Relaxed crystal structures

Y6Co2Zn (Immm), relaxed in r2SCAN:
{"group": "Immm", "cell": {"a": 9.391, "b": 9.601, "c": 9.925}, "sites": [["Y", "8l", 0, 0.2986, 0.2279], ["Y", "8m", 0.2019, 0, 0.1802], ["Y", "8n", 0.285, 0.3177, 0], ["Co", "4g", 0, 0.1184, 0], ["Co", "4i", 0, 0, 0.3911], ["Zn", "2b", 0, 0.5, 0.5], ["Zn", "2d", 0.5, 0, 0.5]]}

Sc6Co2Ga (Immm), relaxed in r2SCAN:
{"group": "Immm", "cell": {"a": 8.759, "b": 8.734, "c": 9.143}, "sites": [["Sc", "8l", 0, 0.2934, 0.2354], ["Sc", "8m", 0.2025, 0, 0.1838], ["Sc", "8n", 0.2808, 0.3137, 0], ["Co", "4g", 0, 0.1304, 0], ["Co", "4i", 0, 0, 0.3818], ["Ga", "2b", 0, 0.5, 0.5], ["Ga", "2d", 0.5, 0, 0.5]]}

Sc12Co4IrSn (Immm), relaxed in r2SCAN:
{"group": "Immm", "cell": {"a": 8.726, "b": 8.719, "c": 9.219}, "sites": [["Sc", "8l", 0, 0.299, 0.2225], ["Sc", "8m", 0.1981, 0, 0.1887], ["Sc", "8n", 0.2782, 0.3151, 0], ["Co", "4g", 0, 0.1294, 0], ["Co", "4i", 0, 0, 0.3841], ["Sn", "2b", 0, 0.5, 0.5], ["Ir", "2d", 0.5, 0, 0.5]]}

Sc12Co2Ru2IrSn (Immm), relaxed in r2SCAN:
{"group": "Immm", "cell": {"a": 8.572, "b": 8.993, "c": 9.373}, "sites": [["Sc", "8l", 0, 0.3075, 0.2331], ["Sc", "8m", 0.1855, 0, 0.181], ["Sc", "8n", 0.2749, 0.3216, 0], ["Ru", "4g", 0, 0.1626, 0], ["Co", "4i", 0, 0, 0.3847], ["Sn", "2b", 0, 0.5, 0.5], ["Ir", "2d", 0.5, 0, 0.5]]}

Sc8Zr4Co2Ru3Al (Immm), relaxed in r2SCAN:
{"group": "Immm", "cell": {"a": 8.699, "b": 9.006, "c": 9.149}, "sites": [["Sc", "8l", 0, 0.3109, 0.2349], ["Zr", "8m", 0.1914, 0, 0.1792], ["Sc", "8n", 0.2754, 0.3204, 0], ["Ru", "4g", 0, 0.1602, 0], ["Co", "4i", 0, 0, 0.3822], ["Al", "2b", 0, 0.5, 0.5], ["Ru", "2d", 0.5, 0, 0.5]]}

Sc12Co2IrSnSi2 (Immm), relaxed in r2SCAN:
{"group": "Immm", "cell": {"a": 8.878, "b": 8.553, "c": 9.587}, "sites": [["Sc", "8l", 0, 0.2971, 0.2189], ["Sc", "8m", 0.206, 0, 0.1766], ["Sc", "8n", 0.2664, 0.3171, 0], ["Co", "4g", 0, 0.1305, 0], ["Si", "4i", 0, 0, 0.378], ["Sn", "2b", 0, 0.5, 0.5], ["Ir", "2d", 0.5, 0, 0.5]]}

Sc12Co2RuSnSi2 (Immm), relaxed in r2SCAN:
{"group": "Immm", "cell": {"a": 8.88, "b": 8.542, "c": 9.6}, "sites": [["Sc", "8l", 0, 0.2976, 0.2187], ["Sc", "8m", 0.2082, 0, 0.1807], ["Sc", "8n", 0.2652, 0.3173, 0], ["Co", "4g", 0, 0.1263, 0], ["Si", "4i", 0, 0, 0.3783], ["Sn", "2b", 0, 0.5, 0.5], ["Ru", "2d", 0.5, 0, 0.5]]}

Sc12Co2OsSi2Sb (Immm), relaxed in r2SCAN:
{"group": "Immm", "cell": {"a": 8.877, "b": 8.587, "c": 9.574}, "sites": [["Sc", "8l", 0, 0.2965, 0.2183], ["Sc", "8m", 0.2056, 0, 0.178], ["Sc", "8n", 0.2625, 0.3199, 0], ["Co", "4g", 0, 0.1301, 0], ["Si", "4i", 0, 0, 0.3783], ["Sb", "2b", 0, 0.5, 0.5], ["Os", "2d", 0.5, 0, 0.5]]}

Sc12ReCo2Si2Sb (Immm), relaxed in r2SCAN:
{"group": "Immm", "cell": {"a": 8.882, "b": 8.614, "c": 9.602}, "sites": [["Sc", "8l", 0, 0.2951, 0.2201], ["Sc", "8m", 0.2077, 0, 0.1818], ["Sc", "8n", 0.2613, 0.3199, 0], ["Co", "4g", 0, 0.1255, 0], ["Si", "4i", 0, 0, 0.3787], ["Sb", "2b", 0, 0.5, 0.5], ["Re", "2d", 0.5, 0, 0.5]]}

Sc12Co2IrInSi2 (Immm), relaxed in r2SCAN:
{"group": "Immm", "cell": {"a": 8.845, "b": 8.545, "c": 9.634}, "sites": [["Sc", "8l", 0, 0.2993, 0.2223], ["Sc", "8m", 0.206, 0, 0.1785], ["Sc", "8n", 0.2658, 0.3158, 0], ["Co", "4g", 0, 0.1302, 0], ["Si", "4i", 0, 0, 0.379], ["In", "2b", 0, 0.5, 0.5], ["Ir", "2d", 0.5, 0, 0.5]]}

Sc8Zr4ReCo2InSi2 (Immm), relaxed in r2SCAN:
{"group": "Immm", "cell": {"a": 8.766, "b": 8.741, "c": 9.652}, "sites": [["Sc", "8l", 0, 0.3077, 0.2278], ["Zr", "8m", 0.1899, 0, 0.1675], ["Sc", "8n", 0.2617, 0.3197, 0], ["Co", "4g", 0, 0.1474, 0], ["Si", "4i", 0, 0, 0.3807], ["In", "2b", 0, 0.5, 0.5], ["Re", "2d", 0.5, 0, 0.5]]}

Sc8Zr4Co2RuSnSi2 (Immm), relaxed in r2SCAN:
{"group": "Immm", "cell": {"a": 8.824, "b": 8.613, "c": 9.594}, "sites": [["Zr", "8l", 0, 0.3011, 0.2202], ["Sc", "8m", 0.1994, 0, 0.1716], ["Sc", "8n", 0.2695, 0.3171, 0], ["Co", "4g", 0, 0.1517, 0], ["Si", "4i", 0, 0, 0.3777], ["Sn", "2b", 0, 0.5, 0.5], ["Ru", "2d", 0.5, 0, 0.5]]}

Sc8Zr4Co2RuSnGe2 (Immm), relaxed in r2SCAN:
{"group": "Immm", "cell": {"a": 8.744, "b": 8.638, "c": 9.768}, "sites": [["Sc", "8l", 0, 0.3018, 0.2271], ["Sc", "8m", 0.195, 0, 0.1664], ["Zr", "8n", 0.2593, 0.3183, 0], ["Co", "4g", 0, 0.1534, 0], ["Ge", "4i", 0, 0, 0.3748], ["Sn", "2b", 0, 0.5, 0.5], ["Ru", "2d", 0.5, 0, 0.5]]}

Sc12Co2OsSnSi2 (Immm), relaxed in r2SCAN:
{"group": "Immm", "cell": {"a": 8.872, "b": 8.559, "c": 9.605}, "sites": [["Sc", "8l", 0, 0.2974, 0.2197], ["Sc", "8m", 0.2079, 0, 0.1806], ["Sc", "8n", 0.2637, 0.318, 0], ["Co", "4g", 0, 0.126, 0], ["Si", "4i", 0, 0, 0.3785], ["Sn", "2b", 0, 0.5, 0.5], ["Os", "2d", 0.5, 0, 0.5]]}

Sc12Co2OsSnSi2 (Immm), relaxed in r2SCAN:
{"group": "Immm", "cell": {"a": 8.595, "b": 8.708, "c": 9.663}, "sites": [["Sc", "8l", 0, 0.3077, 0.2391], ["Sc", "8m", 0.1869, 0, 0.1967], ["Sc", "8n", 0.2778, 0.319, 0], ["Si", "4g", 0, 0.1585, 0], ["Co", "4i", 0, 0, 0.3892], ["Sn", "2b", 0, 0.5, 0.5], ["Os", "2d", 0.5, 0, 0.5]]}

Sc12Co2OsSnSi2 (P-6), relaxed in r2SCAN:
{"group": "P-6", "cell": {"a": 7.365, "c": 7.715}, "sites": [["Sc", "3j", 0.2302, 0.9787, 0], ["Sc", "3k", 0.24, -0.0021, 0.5], ["Sc", "6l", 0.5839, 1.0036, 0.2675], ["Co", "2g", 0, 0, 0.2448], ["Si", "1c", "1/3", "2/3", 0], ["Si", "1d", "1/3", "2/3", 0.5], ["Sn", "1e", "2/3", "1/3", 0], ["Os", "1f", "2/3", "1/3", 0.5]]}
